Relaxed surfaces of TmPt9Bi2 (P-3m1)

Miller indices refer to the conventional cell with roughly a = 5.8 Å, c = 7.1 Å. A slab's termination, or an adsorbate's site, needn't be the most stable one. Unless it was free, the lattice is the bulk crystal's, which may come from another functional.

A (0001) slab (4 Bi, 18 Pt and 2 Tm atoms), relaxed in r2SCAN:
24
Lattice="5.803 0 0 -2.9015 5.0255 0 0 0 27.2189" pbc="T T F"
Bi 2.901 1.675 7.298
Pt 0 1.655 7.815
Pt -1.468 4.198 7.815
Pt 1.468 4.198 7.815
Pt 2.901 0.054 10.025
Pt 1.498 2.486 10.025
Pt 4.305 2.486 10.025
Tm 0 0 10.075
Bi 0 3.35 12.285
Pt 1.439 0.831 12.414
Pt 4.364 0.831 12.414
Pt 2.901 3.363 12.414
Pt 0 1.662 14.805
Pt -1.462 4.194 14.805
Pt 1.462 4.194 14.805
Bi 2.901 1.675 14.934
Tm 0 0 17.144
Pt -1.404 2.54 17.194
Pt 1.404 2.54 17.194
Pt 0 4.971 17.194
Pt 1.433 0.827 19.404
Pt 4.37 0.827 19.404
Pt 2.901 3.371 19.404
Bi 0 3.35 19.92

A (0001) slab with H added as an adsorbate (4 Bi, 1 H, 18 Pt and 2 Tm atoms), relaxed in r2SCAN with the first 16 atoms held:
25
Lattice="5.803 0 0 -2.9015 5.0255 0 0 0 27.2189" pbc="T T F"
Bi 2.901 1.675 6.048
Pt 0 1.655 6.565
Pt -1.468 4.198 6.565
Pt 1.468 4.198 6.565
Tm 0 0 8.825
Pt 2.901 0.054 8.775
Pt 1.498 2.486 8.775
Pt 4.305 2.486 8.775
Bi 0 3.35 11.035
Pt 1.439 0.831 11.164
Pt 4.364 0.831 11.164
Pt 2.901 3.363 11.164
Pt 0 1.662 13.555
Pt -1.462 4.194 13.555
Pt 1.462 4.194 13.555
Bi 2.901 1.675 13.684
Tm 0 0 15.903
Pt -1.386 2.55 15.93
Pt 1.386 2.55 15.93
Pt 0 4.954 15.928
Pt 1.485 0.856 18.166
Pt 4.318 0.856 18.166
Pt 2.901 3.308 18.163
Bi 0 3.347 18.895
H 2.901 5.02 18.862

A (0001) slab with H added as an adsorbate (4 Bi, 1 H, 18 Pt and 2 Tm atoms), relaxed in r2SCAN with the first 16 atoms held:
25
Lattice="5.803 0 0 -2.9015 5.0255 0 0 0 27.2189" pbc="T T F"
Bi 2.901 1.675 6.048
Pt 0 1.655 6.565
Pt -1.468 4.198 6.565
Pt 1.468 4.198 6.565
Tm 0 0 8.825
Pt 2.901 0.054 8.775
Pt 1.498 2.486 8.775
Pt 4.305 2.486 8.775
Bi 0 3.35 11.035
Pt 1.439 0.831 11.164
Pt 4.364 0.831 11.164
Pt 2.901 3.363 11.164
Pt 0 1.662 13.555
Pt -1.462 4.194 13.555
Pt 1.462 4.194 13.555
Bi 2.901 1.675 13.684
Tm 0 0 15.858
Pt -1.394 2.546 15.957
Pt 1.394 2.545 15.955
Pt 0 4.96 15.955
Pt 1.374 0.793 18.19
Pt 4.426 0.793 18.191
Pt 2.9 3.437 18.191
H 2.9 1.674 18.614
Bi -0.002 3.349 18.893

A (0001) slab with H added as an adsorbate (4 Bi, 1 H, 18 Pt and 2 Tm atoms), relaxed in r2SCAN with the first 16 atoms held:
25
Lattice="5.803 0 0 -2.9015 5.0255 0 0 0 27.2189" pbc="T T F"
Bi 2.901 1.675 6.048
Pt 0 1.655 6.565
Pt -1.468 4.198 6.565
Pt 1.468 4.198 6.565
Tm 0 0 8.825
Pt 2.901 0.054 8.775
Pt 1.498 2.486 8.775
Pt 4.305 2.486 8.775
Bi 0 3.35 11.035
Pt 1.439 0.831 11.164
Pt 4.364 0.831 11.164
Pt 2.901 3.363 11.164
Pt 0 1.662 13.555
Pt -1.462 4.194 13.555
Pt 1.462 4.194 13.555
Bi 2.901 1.675 13.684
Pt 1.428 2.526 15.902
Tm -2.879 5.012 15.896
Pt -1.361 2.515 15.971
Pt 0.043 4.947 15.971
Pt 1.401 0.902 18.131
Pt 2.821 3.361 18.131
Pt 4.351 0.838 18.238
Bi -0.204 3.468 18.72
H 4.863 0.543 19.702

A (0001) slab with S added as an adsorbate (4 Bi, 18 Pt, 1 S and 2 Tm atoms), relaxed in r2SCAN with the first 16 atoms held:
25
Lattice="5.803 0 0 -2.9015 5.0255 0 0 0 27.2189" pbc="T T F"
Bi 2.901 1.675 6.048
Pt 0 1.655 6.565
Pt -1.468 4.198 6.565
Pt 1.468 4.198 6.565
Tm 0 0 8.825
Pt 2.901 0.054 8.775
Pt 1.498 2.486 8.775
Pt 4.305 2.486 8.775
Bi 0 3.35 11.035
Pt 1.439 0.831 11.164
Pt 4.364 0.831 11.164
Pt 2.901 3.363 11.164
Pt 0 1.662 13.555
Pt -1.462 4.194 13.555
Pt 1.462 4.194 13.555
Bi 2.901 1.675 13.684
Tm 5.801 0 15.882
Pt -1.401 2.542 15.963
Pt 1.398 2.541 15.961
Pt -0.002 4.966 15.961
Pt 1.478 0.853 18.19
Pt 4.318 0.853 18.19
Pt 2.897 3.315 18.191
Bi -0.005 3.345 18.736
S 5.799 0 19.771

A (0001) slab (4 Bi, 18 Pt and 2 Tm atoms), relaxed in HSE06+D4 with the first 16 atoms held:
24
Lattice="5.803 0 0 -2.9015 5.0255 0 0 0 27.2189" pbc="T T F"
Bi 2.901 1.675 6.048
Pt 0 1.655 6.565
Pt -1.468 4.198 6.565
Pt 1.468 4.198 6.565
Tm 0 0 8.825
Pt 2.901 0.054 8.775
Pt 1.498 2.486 8.775
Pt 4.305 2.486 8.775
Bi 0 3.35 11.035
Pt 1.439 0.831 11.164
Pt 4.364 0.831 11.164
Pt 2.901 3.363 11.164
Pt 0 1.662 13.555
Pt -1.462 4.194 13.555
Pt 1.462 4.194 13.555
Bi 2.901 1.675 13.684
Tm 0 0 15.851
Pt -1.41 2.536 15.882
Pt 1.41 2.536 15.882
Pt 0 4.978 15.882
Pt 1.438 0.83 18.079
Pt 4.365 0.83 18.079
Pt 2.901 3.366 18.079
Bi 0 3.35 18.451

A (0001) slab with H added as an adsorbate (4 Bi, 1 H, 18 Pt and 2 Tm atoms), relaxed in HSE06+D4 with the first 16 atoms held:
25
Lattice="5.803 0 0 -2.9015 5.0255 0 0 0 27.2189" pbc="T T F"
Bi 2.901 1.675 6.048
Pt 0 1.655 6.565
Pt -1.468 4.198 6.565
Pt 1.468 4.198 6.565
Tm 0 0 8.825
Pt 2.901 0.054 8.775
Pt 1.498 2.486 8.775
Pt 4.305 2.486 8.775
Bi 0 3.35 11.035
Pt 1.439 0.831 11.164
Pt 4.364 0.831 11.164
Pt 2.901 3.363 11.164
Pt 0 1.662 13.555
Pt -1.462 4.194 13.555
Pt 1.462 4.194 13.555
Bi 2.901 1.675 13.684
Tm 0 0 15.849
Pt -1.412 2.535 15.892
Pt 1.412 2.535 15.892
Pt 0 4.982 15.892
Pt 1.452 0.838 18.13
Pt 4.351 0.838 18.13
Pt 2.901 3.349 18.13
Bi 0 3.35 18.393
H -2.901 5.025 18.941

A (0001) slab with S added as an adsorbate (4 Bi, 18 Pt, 1 S and 2 Tm atoms), relaxed in HSE06+D4 with the first 16 atoms held:
25
Lattice="5.803 0 0 -2.9015 5.0255 0 0 0 27.2189" pbc="T T F"
Bi 2.901 1.675 6.048
Pt 0 1.655 6.565
Pt -1.468 4.198 6.565
Pt 1.468 4.198 6.565
Tm 0 0 8.825
Pt 2.901 0.054 8.775
Pt 1.498 2.486 8.775
Pt 4.305 2.486 8.775
Bi 0 3.35 11.035
Pt 1.439 0.831 11.164
Pt 4.364 0.831 11.164
Pt 2.901 3.363 11.164
Pt 0 1.662 13.555
Pt -1.462 4.194 13.555
Pt 1.462 4.194 13.555
Bi 2.901 1.675 13.684
Tm 0 0 15.839
Pt -1.416 2.533 15.906
Pt 1.416 2.532 15.906
Pt 0 4.986 15.906
Pt 1.475 0.851 18.128
Pt 4.327 0.851 18.128
Pt 2.901 3.322 18.129
Bi -0.002 3.349 18.469
S 0 0 19.681
